Relaxed structures from a DFT study of the aqueous equilibrium [CeCl(H2O)7]³⁺ ⇌ [CeCl(OH)(H2O)6]²⁺ + H⁺

They can include metastable forms and fragments. Learned potentials proposed many of the starting structures.

A dissolved species (1 Ce, 1 Cl, 16 H and 8 O atoms, charge +3, singlet), relaxed in B3LYP-D4 in a continuum of water:
26
pbc="F F F"
Ce 0.037 0.078 -0.271
Cl 0.485 0.575 -2.8
O -1.227 -1.85 -1.048
O 1.513 -1.75 -1.132
O -2.209 0.738 -1.192
O -1.842 -0.07 1.34
O 0.533 1.28 1.886
O 0.669 -1.601 1.423
O 2.383 0.793 -0.093
O -0.165 2.53 -0.414
H -0.744 -2.693 -1.079
H -2.086 -2.028 -0.628
H 1.982 -1.652 -1.976
H 2.159 -2.103 -0.496
H -2.33 1.691 -1.336
H -2.53 0.3 -1.998
H -2.703 -0.083 0.889
H -1.843 -0.807 1.973
H 1.395 1.105 2.299
H -0.134 1.156 2.582
H 0.525 -1.342 2.35
H 0.255 -2.475 1.321
H 3.041 0.42 -0.703
H 2.553 1.75 -0.057
H 0.068 3.055 -1.197
H 0.216 2.982 0.358

A dissolved species (1 Ce, 1 Cl, 14 H and 7 O atoms, charge +3, singlet), relaxed in B3LYP-D4 in a continuum of water:
23
pbc="F F F"
Ce -0.245 -0.312 0.114
Cl -1.593 -2.46 0.648
O 0.509 -1.905 -1.584
O 1.221 1.447 1.005
O -2.071 -0.248 -1.535
O -0.685 -0.191 2.505
O 1.641 -1.488 1.074
O -1.647 1.646 0.444
O 0.675 0.927 -1.765
H 2.009 -1.16 1.913
H -2.154 0.59 -2.022
H -1.483 2.181 1.24
H 0.851 1.875 -1.646
H 0.632 -2.846 -1.373
H 1.062 2.357 0.7
H -0.827 -0.96 3.082
H 2.394 -1.708 0.5
H 0.228 0.831 -2.623
H -2.089 -0.949 -2.209
H -1.739 2.272 -0.295
H 2.177 1.29 0.917
H -0.154 0.447 3.013
H 1.289 -1.638 -2.103

A dissolved species (1 Ce, 1 Cl, 18 H and 9 O atoms, charge +3, singlet), relaxed in B3LYP-D4 in a continuum of water:
29
pbc="F F F"
Ce 0.265 0.054 0.112
Cl 2.695 0.663 0.911
O 0.427 -1.767 1.824
O 0.175 0.709 2.668
O -1.546 0.913 -1.446
O 1.231 1.899 -1.389
O -1.936 -0.063 1.274
O -1.184 -1.839 -0.643
O -0.288 2.406 0.716
O 1.851 -1.919 -0.39
O 0.499 -0.659 -2.342
H -0.405 -2.016 2.261
H 0.782 -2.572 1.412
H 0.692 0.125 3.246
H 0.475 1.611 2.862
H -2.252 0.259 -1.586
H -1.991 1.725 -1.153
H 2.178 1.841 -1.597
H 0.777 1.981 -2.244
H -2.725 0.266 0.813
H -1.875 0.418 2.117
H -1.49 -2.436 0.059
H -0.764 -2.397 -1.318
H -0.16 3.035 -0.014
H -1.17 2.576 1.087
H 2.801 -1.736 -0.468
H 1.613 -2.432 -1.179
H 1.4 -0.522 -2.68
H -0.076 -0.121 -2.913

A dissolved species (1 Ce, 1 Cl, 16 H and 8 O atoms, charge +3, singlet), relaxed in B3LYP-D4 in a continuum of water:
26
pbc="F F F"
Ce -0.086 0.094 0.272
Cl -1.102 0.693 2.606
O 1.77 -0.476 1.81
O -0.736 -2.129 1.151
O 1.31 -1.773 -0.653
O 1.149 2.17 0.905
O -2.58 -0.052 0.059
O -0.902 -0.745 -1.91
O -1.083 2.104 -0.691
O 1.563 0.825 -1.414
H 1.824 -0.102 2.705
H 1.982 -1.42 1.9
H -1.414 -2.191 1.844
H -1.012 -2.755 0.458
H 1.414 -2.578 -0.119
H 2.207 -1.506 -0.916
H 0.641 2.937 1.218
H 1.908 2.086 1.506
H -2.867 -0.744 -0.56
H -3.131 -0.15 0.852
H -0.235 -1.254 -2.402
H -1.256 -0.082 -2.526
H -0.548 2.633 -1.305
H -1.962 1.997 -1.092
H 1.78 1.771 -1.347
H 1.363 0.65 -2.349

A dissolved species (1 Ce, 1 Cl, 14 H and 7 O atoms, charge +3, singlet), relaxed in B3LYP-D4 in a continuum of water:
23
pbc="F F F"
Ce 0.028 -0.338 -0.148
Cl 0.22 -2.76 -1.046
O -1.37 -1.409 1.543
O 0.157 -0.139 -2.585
O 2.224 0.557 -0.646
O -2.283 -0.377 -0.857
O 1.656 -1.373 1.372
O -0.46 1.956 -0.867
O 0.224 1.125 1.79
H -2.028 -2.084 1.304
H -0.926 -1.727 2.348
H 0.649 -0.75 -3.158
H 0.301 0.757 -2.933
H 2.296 1.192 -1.379
H 2.745 0.92 0.091
H -2.981 -0.085 -0.245
H -2.499 -0.012 -1.732
H 2.126 -0.772 1.976
H 1.382 -2.135 1.91
H -1.376 2.255 -0.73
H 0.113 2.659 -0.515
H -0.42 1.853 1.846
H 0.222 0.688 2.659

A dissolved species (1 Ce, 1 Cl, 14 H and 7 O atoms, charge +3, singlet), relaxed in B3LYP-D4 in a continuum of water:
23
pbc="F F F"
Ce 0.402 0 -0.033
Cl 2.963 0.105 0.331
O -1.579 1.381 0.217
O 0.265 -1.242 2.034
O 0.999 2.088 -1.183
O 0.104 -0.23 -2.438
O 0.68 1.584 1.82
O 1.205 -2.243 -0.591
O -1.556 -1.433 -0.292
H 0.029 -2.185 2.024
H 0.53 -2.942 -0.64
H 0.289 2.454 -1.74
H -2.19 -1.211 -0.996
H -2.373 1.134 -0.286
H 1.406 1.502 2.46
H -0.428 0.442 -2.899
H -2.08 -1.592 0.512
H 1.291 2.82 -0.614
H -0.114 1.81 2.336
H -0.21 -1.095 -2.754
H 2 -2.647 -0.207
H -0.157 -0.845 2.815
H -1.475 2.344 0.123

A dissolved species (1 Ce, 1 Cl, 14 H and 7 O atoms, charge +3, singlet), relaxed in B3LYP-D4 in a continuum of water:
23
pbc="F F F"
Ce -0.278 0.196 0.274
Cl -2.051 1.035 1.965
O 1.075 0.943 2.176
O 1.742 -1.172 0.118
O -2.063 -1.18 -0.62
O 0.236 -0.197 -2.087
O -1.64 1.781 -0.987
O 1.248 1.98 -0.406
O -0.498 -1.714 1.774
H 2.036 0.946 2.026
H 0.939 0.492 3.027
H 2.369 -0.975 -0.598
H 2.269 -1.255 0.932
H -2.391 -0.99 -1.516
H -1.968 -2.145 -0.552
H 1.13 0.023 -2.398
H 0.031 -1.082 -2.435
H -2.578 1.952 -0.801
H -1.556 1.724 -1.955
H 2.2 1.834 -0.272
H 1.148 2.324 -1.311
H -1.357 -1.989 2.138
H -0.042 -2.531 1.506

A dissolved species (1 Ce, 1 Cl, 14 H and 7 O atoms, charge +3, singlet), relaxed in B3LYP-D4 in a continuum of water:
23
pbc="F F F"
Ce 0.046 -0.276 -0.31
Cl 0.095 -2.131 -2.107
O -0.134 2.159 -0.014
O -0.125 0.097 2.111
O 2.004 -1.408 0.584
O -0.731 0.801 -2.367
O 2.046 0.604 -1.359
O -2.354 0.014 -0.074
O -0.828 -2.27 0.809
H 0.681 2.595 0.289
H -0.842 2.468 0.576
H -0.514 0.944 2.391
H 0.707 0.001 2.606
H 1.831 -2.086 1.259
H 2.746 -0.872 0.914
H -1.087 1.699 -2.261
H -1.292 0.353 -3.023
H 1.94 1.366 -1.955
H 2.848 0.767 -0.834
H -2.764 -0.247 0.768
H -2.745 0.869 -0.326
H -0.665 -3.19 0.543
H -0.862 -2.255 1.781

A dissolved species with 12 outer waters (1 Ce, 1 Cl, 40 H and 20 O atoms, charge +3, singlet), relaxed in B3LYP-D4 in a continuum of water:
62
pbc="F F F"
Ce 1.011 -0.988 -0.35
Cl 2.366 -1.464 -2.62
O 0.125 -3.107 -1.129
O 2.908 -2.496 0.305
O -0.471 -0.441 -2.346
O -1.305 -0.705 0.26
O 1.552 0.06 1.761
O 0.532 -2.478 1.599
O 3.259 0.279 -0.335
O 0.634 1.364 -0.559
H -0.461 -3.643 -0.54
H -0.259 -3.148 -2.046
H 3.735 -2.338 -0.178
H 3.113 -2.316 1.256
H -1.307 -0.105 -1.984
H -0.14 0.261 -2.981
H -1.675 0.186 0.503
H -1.823 -1.366 0.784
H 2.089 -0.511 2.359
H 0.817 0.484 2.275
H 0.072 -2.054 2.366
H 0.006 -3.286 1.408
H 3.653 0.377 -1.215
H 3.196 1.187 0.039
H -0.151 1.889 -0.885
H 1.243 1.99 -0.106
O -1.396 2.928 -1.233
H -1.072 3.853 -1.102
H -1.733 2.878 -2.156
O -2.299 1.686 0.968
H -2.106 2.233 0.163
H -3.256 1.73 1.115
O 3.259 -1.721 2.933
H 2.963 -2.338 3.622
H 4.132 -1.411 3.223
O 0.293 1.457 -4.029
H -0.545 1.966 -4.118
H 0.483 1.115 -4.915
O -2.136 2.774 -3.907
H -2.268 3.624 -4.357
H -2.904 2.234 -4.154
O -0.946 -1.414 3.65
H -0.776 -1.636 4.578
H -0.858 -0.434 3.573
O -1.285 -4.372 0.777
H -2.006 -3.84 1.19
H -1.422 -5.299 1.022
O -0.548 1.207 3.009
H -1.197 1.506 2.326
H -0.434 1.946 3.626
O 2.63 2.812 0.598
H 2.994 3.609 0.181
H 2.625 2.993 1.551
O -2.743 -2.375 1.86
H -2.269 -2.07 2.671
H -3.683 -2.178 1.993
O -0.471 5.471 -0.82
H 0.497 5.523 -0.88
H -0.675 5.794 0.072
O -0.88 -2.865 -3.612
H -0.873 -1.913 -3.367
H -1.817 -3.103 -3.69

A dissolved species with 12 outer waters (1 Ce, 1 Cl, 40 H and 20 O atoms, charge +3, singlet), relaxed in B3LYP-D4 in a continuum of water:
62
pbc="F F F"
Ce 0.601 0.308 -0.785
Cl 1.815 1 -3.05
O -0.441 -1.64 -1.95
O 2.241 -1.489 -1.324
O -1.224 1.047 -2.382
O -1.79 0.289 0.156
O 0.616 1.307 1.505
O 0.504 -1.427 0.82
O 2.858 0.941 -0.071
O 0.425 2.805 -0.732
H 0.008 -2.464 -1.656
H -1.376 -1.763 -1.637
H 2.869 -1.213 -2.009
H 2.797 -1.747 -0.532
H -1.174 1.986 -2.68
H -1.298 0.497 -3.203
H -2.237 0.89 -0.465
H -2.202 -0.596 -0.033
H 1.367 1.018 2.058
H -0.198 1.265 2.066
H 0.679 -1.445 1.8
H 0.482 -2.363 0.488
H 3.046 1.917 -0.117
H 3.037 0.655 0.853
H -0.059 3.27 -1.473
H 0.01 3.079 0.102
O -2.806 -2.04 -0.722
H -2.718 -2.935 -0.312
H -3.683 -2.007 -1.133
O -1.217 -0.699 -4.478
H -0.874 -1.32 -3.804
H -2.077 -1.062 -4.74
O -2.28 -4.52 0.327
H -2.447 -4.656 1.274
H -2.707 -5.271 -0.116
O 1.041 -1.57 3.427
H 0.266 -1.261 3.973
H 1.237 -2.474 3.716
O -2.93 5.487 -2.512
H -3.799 5.062 -2.431
H -2.847 6.03 -1.712
O 3.025 0.007 2.53
H 3.635 0.368 3.19
H 2.377 -0.561 3.019
O -1.786 1.103 2.752
H -2.051 0.788 1.856
H -2.292 1.914 2.916
O -1.134 -0.693 4.718
H -1.452 -0.021 4.069
H -0.957 -0.197 5.533
O 3.101 3.59 -0.423
H 2.13 3.572 -0.561
H 3.235 4.124 0.375
O 3.771 -2.118 0.778
H 3.516 -2.954 1.199
H 3.611 -1.43 1.459
O -0.9 3.721 -2.829
H -0.365 4.044 -3.57
H -1.643 4.369 -2.712
O 0.285 -3.805 -0.375
H 0.954 -4.503 -0.317
H -0.576 -4.21 -0.117

A dissolved species with 12 outer waters (1 Ce, 1 Cl, 38 H and 19 O atoms, charge +3, singlet), relaxed in B3LYP-D4 in a continuum of water:
59
pbc="F F F"
Ce -1.23 -1.261 -0.052
Cl -2.427 -3.583 0.404
O -0.131 -2.759 -1.631
O 0.106 0.549 0.821
O -2.879 -1.418 -1.921
O -1.863 -1.297 2.363
O 0.576 -2.257 1.104
O -2.901 0.356 0.416
O -0.453 0.09 -1.88
H 0.754 -2.059 2.07
H -3.411 -0.593 -2.02
H -2.773 1.056 1.127
H 0.498 0.4 -1.909
H 0.023 -3.672 -1.344
H -0.119 1.47 0.532
H -1.669 -2.124 2.831
H 1.46 -2.361 0.658
H -0.657 -0.277 -2.774
H -2.413 -1.519 -2.783
H -3.375 0.765 -0.349
H 1.094 0.447 0.745
H -1.449 -0.581 2.901
H 0.723 -2.442 -2.044
O 2.767 0.291 0.564
H 3.379 0.69 1.201
H 3.023 -0.657 0.473
O -2.438 2.227 2.216
H -1.86 1.75 2.846
H -1.812 2.717 1.641
O 0.292 2.2 5.723
H 1.225 2.109 5.976
H 0.168 3.153 5.589
O 1.019 -1.749 3.676
H 1.956 -1.599 3.874
H 0.581 -0.878 3.805
O 2.88 2.906 -3.532
H 3.818 2.886 -3.781
H 2.766 3.758 -3.082
O 2.102 0.739 -2.058
H 2.408 1.537 -2.552
H 2.488 0.773 -1.154
O -0.602 3.093 0.25
H 0.082 3.771 0.372
H -0.982 3.268 -0.626
O 2.197 -1.905 -2.609
H 2.242 -0.915 -2.583
H 2.532 -2.185 -3.474
O 2.992 -2.36 -0.053
H 2.871 -2.345 -1.033
H 3.639 -3.053 0.146
O -1.281 -1.194 -4.157
H -1.614 -0.749 -4.952
H -0.722 -1.92 -4.477
O -0.423 0.665 3.607
H 0.067 0.921 2.804
H -0.132 1.254 4.349
O -4.161 1.025 -1.887
H -3.821 1.725 -2.467
H -5.127 1.119 -1.903

A dissolved species with 12 outer waters (1 Ce, 1 Cl, 38 H and 19 O atoms, charge +3, singlet), relaxed in B3LYP-D4 in a continuum of water:
59
pbc="F F F"
Ce -0.995 -0.739 -0.421
Cl -2.607 -2.819 -0.397
O 0.064 -2.29 -2.103
O 0.466 0.757 0.734
O -2.419 -0.355 -2.358
O -1.86 -0.683 1.869
O 0.469 -2.209 0.719
O -2.311 1.243 -0.134
O 0.325 0.637 -2.103
H 0.377 -2.228 1.716
H -2.447 0.592 -2.64
H -2.222 1.752 0.707
H 0.422 1.576 -1.801
H 0.13 -3.211 -1.805
H 0.543 1.654 0.336
H -1.279 -1.193 2.499
H 1.437 -2.215 0.483
H -0.1 0.671 -2.975
H -2.205 -0.908 -3.158
H -2.366 1.856 -0.914
H 1.377 0.498 1.077
H -1.908 0.234 2.228
H 0.993 -1.999 -2.311
O 4.737 2.033 1.346
H 4.918 2.243 0.416
H 4.48 2.882 1.74
O 0.564 3.007 -0.839
H 1.351 3.569 -0.929
H -0.195 3.612 -0.859
O -2.03 2.02 2.434
H -2.758 2.402 2.95
H -1.227 2.472 2.739
O 2.451 -1.109 -2.459
H 1.94 -0.272 -2.411
H 2.948 -1.088 -3.291
O -0.05 -2.043 3.291
H 0.654 -1.498 3.728
H -0.207 -2.841 3.852
O -0.559 -4.295 4.768
H -0.837 -4.11 5.679
H 0.214 -4.873 4.862
O 2.823 0.093 1.681
H 3.514 0.786 1.542
H 3.083 -0.684 1.135
O -4.7 3.678 -3.311
H -4.818 3.721 -4.274
H -4.743 4.603 -3.02
O 1.985 -0.513 4.218
H 2.347 -0.25 3.336
H 1.7 0.315 4.633
O 3.054 -2.061 0.02
H 3.639 -2.833 0.037
H 3.001 -1.763 -0.92
O -1.651 -2.028 -4.297
H -0.904 -2.259 -3.703
H -1.242 -1.627 -5.079
O -2.451 2.372 -2.539
H -1.674 2.84 -2.88
H -3.245 2.884 -2.844

A dissolved species (1 Ce, 1 Cl, 13 H and 7 O atoms, charge +2, singlet), relaxed in B3LYP-D4 in a continuum of water:
22
pbc="F F F"
Ce -0.014 -0.498 -0.129
Cl 0.205 -1.771 -2.446
O 1.778 0.76 -1.445
O -1.397 0.316 1.838
O 1.319 0.853 1.513
O -0.587 -2.228 0.818
O 2.182 -1.627 0.284
O -2.417 -0.622 -0.832
O -0.913 1.752 -0.798
H 2.17 -2.597 0.298
H 1.687 0.809 -2.41
H -1.395 1.279 1.962
H -0.945 -2.376 1.71
H -2.791 -1.515 -0.908
H 0.994 1.747 1.71
H -0.281 2.489 -0.77
H 2.92 -1.374 -0.295
H -2.332 0.073 1.73
H 1.934 1.672 -1.146
H 2.26 0.955 1.296
H -2.672 -0.157 -1.646
H -1.706 2.06 -0.332

A dissolved species (1 Ce, 1 Cl, 15 H and 8 O atoms, charge +2, singlet), relaxed in B3LYP-D4 in a continuum of water:
25
pbc="F F F"
Ce -0.199 0.102 -0.321
Cl 1.505 1.665 -1.847
O -2.121 -0.641 -0.256
O 2.204 -0.907 -0.333
O 0.008 -2.294 -1.109
O -1.368 1.132 1.736
O 0.068 -1.376 1.695
O -0.895 -0.006 -2.744
O 1.293 1.498 1.257
O -1.36 2.288 -0.785
H -0.793 1.477 2.437
H -2.55 -1.138 0.461
H 0.636 -2.158 1.594
H -0.678 -2.909 -0.803
H -1.723 2.627 0.051
H -1.299 -0.851 -2.998
H 1.601 1.019 2.044
H 2.527 -1.152 0.549
H 0.351 -0.945 2.518
H -2.008 0.551 2.177
H 0.862 -2.707 -0.903
H 2.096 1.847 0.836
H -0.82 3.004 -1.158
H 2.869 -0.299 -0.695
H -0.206 0.172 -3.404

A dissolved species (1 Ce, 1 Cl, 11 H and 6 O atoms, charge +2, singlet), relaxed in B3LYP-D4 in a continuum of water:
19
pbc="F F F"
Ce 0.272 0.572 0.047
Cl 2.502 1.309 1.28
O -0.143 2.537 -0.312
O -0.242 0.402 2.463
O 2.095 -0.302 -1.362
O 0.075 -1.889 0.31
O -0.562 0.178 -2.256
O -2.184 0.263 0.262
H 0.373 3.199 -0.807
H 0.469 0.293 3.116
H -0.95 -0.212 2.724
H 1.879 -0.939 -2.064
H 2.938 -0.592 -0.978
H -0.286 -2.175 1.166
H 0.915 -2.367 0.2
H -1.426 0.577 -2.452
H -0.63 -0.752 -2.532
H -2.594 0.536 1.1
H -2.503 -0.64 0.093

A dissolved species (1 Ce, 1 Cl, 13 H and 7 O atoms, charge +2, singlet), relaxed in B3LYP-D4 in a continuum of water:
22
pbc="F F F"
Ce -0.003 -0.524 -0.143
Cl 0.119 -1.753 -2.494
O 1.774 0.717 -1.499
O -1.342 0.364 1.796
O 1.379 0.816 1.479
O -0.553 -2.238 0.84
O 2.185 -1.685 0.17
O -2.445 -0.728 -0.733
O -0.925 1.682 -0.931
H 2.98 -1.168 -0.04
H 1.641 0.784 -2.458
H -1.352 1.332 1.877
H -1.296 -2.482 1.418
H -2.768 -1.634 -0.865
H 1.038 1.688 1.738
H -0.293 2.417 -0.982
H 2.34 -2.077 1.045
H -2.275 0.101 1.735
H 1.954 1.621 -1.193
H 2.299 0.963 1.204
H -2.757 -0.224 -1.502
H -1.701 2.026 -0.459

A dissolved species (1 Ce, 1 Cl, 13 H and 7 O atoms, charge +2, singlet), relaxed in B3LYP-D4 in a continuum of water:
22
pbc="F F F"
Ce 0.093 0.249 0.473
Cl 0.762 2.655 1.381
O 1.96 1.065 -1.061
O -0.326 -0.498 2.345
O -1.88 -1.261 0.05
O 2.331 -0.399 1.358
O 0.856 -1.721 -0.868
O -2.07 1.484 0.862
O -0.886 0.909 -1.741
H 3.057 -0.441 0.714
H -2.11 2.131 1.584
H -2.025 -1.51 -0.877
H 1.969 0.624 -1.927
H 0.279 -1.986 -1.603
H -1.829 0.731 -1.89
H -1.182 -0.519 2.807
H -1.872 -2.094 0.55
H 1.995 2.017 -1.252
H 2.369 -1.224 1.868
H -2.825 0.886 0.992
H -0.422 0.59 -2.532
H 1.756 -1.686 -1.231

A dissolved species (1 Ce, 1 Cl, 11 H and 6 O atoms, charge +2, singlet), relaxed in B3LYP-D4 in a continuum of water:
19
pbc="F F F"
Ce -0.539 -0.254 0.223
Cl -1.612 -1.194 2.45
O -2.202 -0.781 -0.841
O -0.751 1.783 -1.187
O 0.837 -0.747 -1.783
O 1.759 0.137 1.04
O -0.805 1.73 1.651
O 0.281 -2.578 0.374
H -3.061 -0.324 -0.89
H 1.634 -0.202 -1.897
H 0.431 -3.024 1.224
H -0.683 1.676 2.613
H -0.062 2.459 -1.065
H 2.468 -0.393 0.639
H 0.366 -0.711 -2.632
H 2.075 1.056 1.049
H -0.792 1.617 -2.143
H 1.034 -2.809 -0.196
H -0.38 2.558 1.37

A dissolved species with 12 outer waters (1 Ce, 1 Cl, 37 H and 19 O atoms, charge +2, singlet), relaxed in B3LYP-D4 in a continuum of water:
58
pbc="F F F"
Ce -0.973 -1.679 -0.605
Cl 0.263 -2.152 -2.961
O 1.115 -0.354 -0.229
O -2.953 -0.721 0.485
O -0.69 -1.503 1.834
O -1.698 -3.608 -0.299
O 1.018 -3.242 -0.064
O -2.923 -1.954 -2.139
O -1.303 0.627 -1.62
H 1.787 -3.087 -0.632
H 1.655 -0.172 -1.037
H -2.649 -0.012 1.091
H -1.085 -4.303 -0.005
H -2.926 -2.775 -2.654
H -0.836 -0.566 2.109
H -0.503 1.164 -1.856
H 1.34 -3.108 0.861
H -3.632 -0.297 -0.109
H 0.897 0.546 0.14
H 0.176 -1.809 2.201
H -3.119 -1.216 -2.772
H -1.843 1.243 -1.063
O 2.518 0.182 -2.512
H 3.484 0.096 -2.535
H 2.17 -0.523 -3.086
O 3.278 -0.56 1.558
H 4.08 -0.882 1.081
H 2.567 -0.536 0.879
O -1.467 1.135 2.022
H -1.562 1.517 2.928
H -0.663 1.542 1.62
O -2.758 2.438 -0.114
H -2.423 2.17 0.769
H -2.521 3.371 -0.221
O -3.304 0.333 -3.486
H -2.468 0.622 -3.058
H -3.199 0.476 -4.439
O 3.13 2.168 1.961
H 3.308 1.202 1.848
H 3.86 2.616 1.506
O -4.716 0.695 -1.016
H -4.213 1.49 -0.738
H -4.458 0.576 -1.951
O 5.527 -1.5 0.268
H 5.318 -2.2 -0.371
H 5.995 -0.828 -0.254
O 0.795 2.297 -2.113
H 0.691 2.947 -2.824
H 1.522 1.698 -2.39
O 1.71 -2.555 2.488
H 1.963 -3.093 3.253
H 2.425 -1.886 2.341
O 0.715 2.146 0.691
H 0.767 2.49 -0.224
H 1.602 2.281 1.11
O -1.823 2.109 4.559
H -1.866 3.077 4.611
H -1.102 1.865 5.16

A dissolved species with 12 outer waters (1 Ce, 1 Cl, 37 H and 19 O atoms, charge +2, singlet), relaxed in B3LYP-D4 in a continuum of water:
58
pbc="F F F"
Ce -0.099 -1.81 -0.263
Cl -0.018 -3.527 -2.397
O 1.561 -0.801 -1.874
O -1.58 -0.943 1.55
O 1.226 -0.306 1.192
O -0.423 -3.432 1.001
O 2.163 -2.869 0.053
O -2.443 -2.105 -0.939
O -0.844 0.465 -1.083
H 2.872 -2.192 0.207
H 1.174 -0.787 -2.787
H -1.104 -0.905 2.413
H -1.269 -3.576 1.458
H -2.655 -1.585 -1.747
H 1.026 0.662 1.234
H -0.091 1.077 -1.233
H 2.184 -3.459 0.823
H -1.957 -0.047 1.379
H 1.722 0.14 -1.659
H 2.209 -0.391 1.046
H -3.169 -1.877 -0.297
H -1.453 0.915 -0.432
O -4.578 -1.401 0.565
H -4.742 -0.551 0.093
H -4.279 -1.14 1.45
O -1.445 3.791 1.62
H -1.509 4.594 1.078
H -1.666 4.076 2.522
O -2.547 1.444 0.706
H -2.313 2.348 1.013
H -3.392 1.477 0.204
O -4.664 0.909 -0.96
H -4.157 0.626 -1.757
H -5.429 1.41 -1.281
O 4.296 1.308 -1.053
H 3.37 1.602 -1.201
H 4.625 1.064 -1.931
O 1.549 1.958 -1.278
H 1.379 2.283 -0.357
H 1.457 2.723 -1.866
O 5.67 -1.007 2.608
H 6.064 -0.159 2.869
H 5.296 -1.363 3.429
O 3.78 -0.787 0.617
H 4.459 -0.833 1.331
H 4.059 -0.077 -0.013
O -2.889 -0.126 -2.815
H -2.811 -0.077 -3.779
H -2.047 0.223 -2.443
O 0.926 2.411 1.307
H 0.092 2.918 1.454
H 1.588 2.814 1.889
O 0.152 -0.981 3.678
H 0.169 -0.226 4.286
H 0.76 -0.735 2.947
O 0.286 -0.953 -4.29
H -0.495 -0.378 -4.259
H -0.05 -1.833 -4.031

A dissolved species with 12 outer waters (1 Ce, 1 Cl, 39 H and 20 O atoms, charge +2, singlet), relaxed in B3LYP-D4 in a continuum of water:
61
pbc="F F F"
Ce -1.076 0.798 -1.04
Cl 0.073 3.354 -1.753
O -2.454 -0.542 -1.743
O 1.367 0.837 -0.346
O 0.153 -1.343 -1.567
O -3.147 1.127 0.371
O -0.92 -0.727 1.011
O -0.526 0.791 -3.461
O -0.855 2.397 0.972
O -2.811 2.35 -2.107
H -3.005 1.56 1.226
H -2.385 -1.534 -1.708
H -0.153 -1.295 0.832
H -0.406 -2.151 -1.53
H -3.509 2.437 -1.435
H -0.544 -0.116 -3.805
H -0.588 1.939 1.809
H 1.623 0.081 0.234
H -0.688 -0.227 1.838
H -3.786 0.377 0.522
H 1.096 -1.614 -1.435
H -0.18 3.069 0.789
H -2.432 3.239 -2.216
H 1.691 1.641 0.127
H 0.33 1.194 -3.78
O 4.102 1.284 5.294
H 5.041 1.136 5.1
H 4.073 2.171 5.688
O 2.525 2.882 1.079
H 3.369 3.161 0.69
H 2.041 3.706 1.249
O -4.84 -0.927 0.701
H -5.439 -0.829 1.457
H -4.225 -1.66 0.948
O 2.384 -1.106 1.377
H 2.527 -0.42 2.078
H 1.877 -1.81 1.809
O 1.76 1.993 -4.178
H 2.395 1.483 -3.618
H 1.535 2.764 -3.627
O -1.894 -3.159 -1.393
H -2.218 -3.923 -1.926
H -2.253 -3.255 -0.483
O -2.825 -2.72 1.177
H -2.755 -3.268 1.972
H -2.139 -2.017 1.268
O 2.489 0.984 3.092
H 3.083 1.126 3.868
H 2.623 1.74 2.477
O 3.239 0.531 -2.371
H 4.071 0.952 -2.105
H 2.601 0.727 -1.642
O -0.193 0.836 3.073
H 0.789 0.877 3.224
H -0.62 0.889 3.94
O 2.785 -2.034 -1.264
H 2.858 -1.773 -0.324
H 3.13 -1.256 -1.75
O -2.721 -5.246 -2.981
H -3.682 -5.38 -2.998
H -2.362 -6.104 -2.704

A dissolved species with 12 outer waters (1 Ce, 1 Cl, 39 H and 20 O atoms, charge +2, singlet), relaxed in B3LYP-D4 in a continuum of water:
61
pbc="F F F"
Ce -0.779 0.919 -0.337
Cl 1.154 2.301 -1.999
O -2.699 0.123 -0.063
O 1.715 0.02 -0.125
O -0.444 -1.514 -1.038
O -1.962 2.237 1.618
O -0.481 -0.334 1.843
O -1.436 0.711 -2.641
O 0.648 2.541 1.047
O -1.939 2.992 -0.976
H -1.277 2.67 2.151
H -3.081 0.003 0.833
H -0.162 -1.259 1.696
H -1.33 -1.903 -1.232
H -2.11 3.582 -0.226
H -2.282 0.273 -2.931
H 1.085 2.046 1.792
H 1.827 -0.484 0.697
H 0.235 0.113 2.374
H -2.44 1.629 2.222
H -0.088 -2.051 -0.282
H 1.36 2.941 0.524
H -1.677 3.551 -1.757
H 2.32 0.774 -0.04
H -0.749 0.494 -3.33
O 1.538 0.958 3.015
H 2.345 0.398 2.888
H 1.493 1.199 3.971
O -3.081 -2.193 -1.419
H -3.14 -1.403 -0.826
H -3.531 -2.918 -0.958
O 1.089 -2.281 -3.2
H 0.495 -2.074 -2.437
H 0.748 -3.103 -3.585
O -1.052 4.266 -3.159
H -0.182 3.83 -3.049
H -0.872 5.215 -3.067
O 3.731 -0.61 2.536
H 4.18 -0.912 3.339
H 3.565 -1.429 2.01
O -3.038 -0.02 2.728
H -3.442 -0.397 3.523
H -2.112 -0.347 2.683
O -3.679 -0.516 -3.489
H -3.609 -1.292 -2.887
H -3.543 -0.868 -4.381
O 3.306 -1.825 -1.566
H 2.662 -2.188 -2.213
H 2.816 -1.062 -1.192
O 3.163 -2.83 0.959
H 3.295 -2.598 0.002
H 3.666 -3.644 1.112
O 0.471 -2.785 1.159
H 1.457 -2.9 1.141
H 0.092 -3.636 1.423
O 1.379 1.613 5.678
H 1.37 2.569 5.842
H 0.563 1.288 6.092
O 0.514 0.133 -4.406
H 1.154 0.746 -4.005
H 0.785 -0.759 -4.081
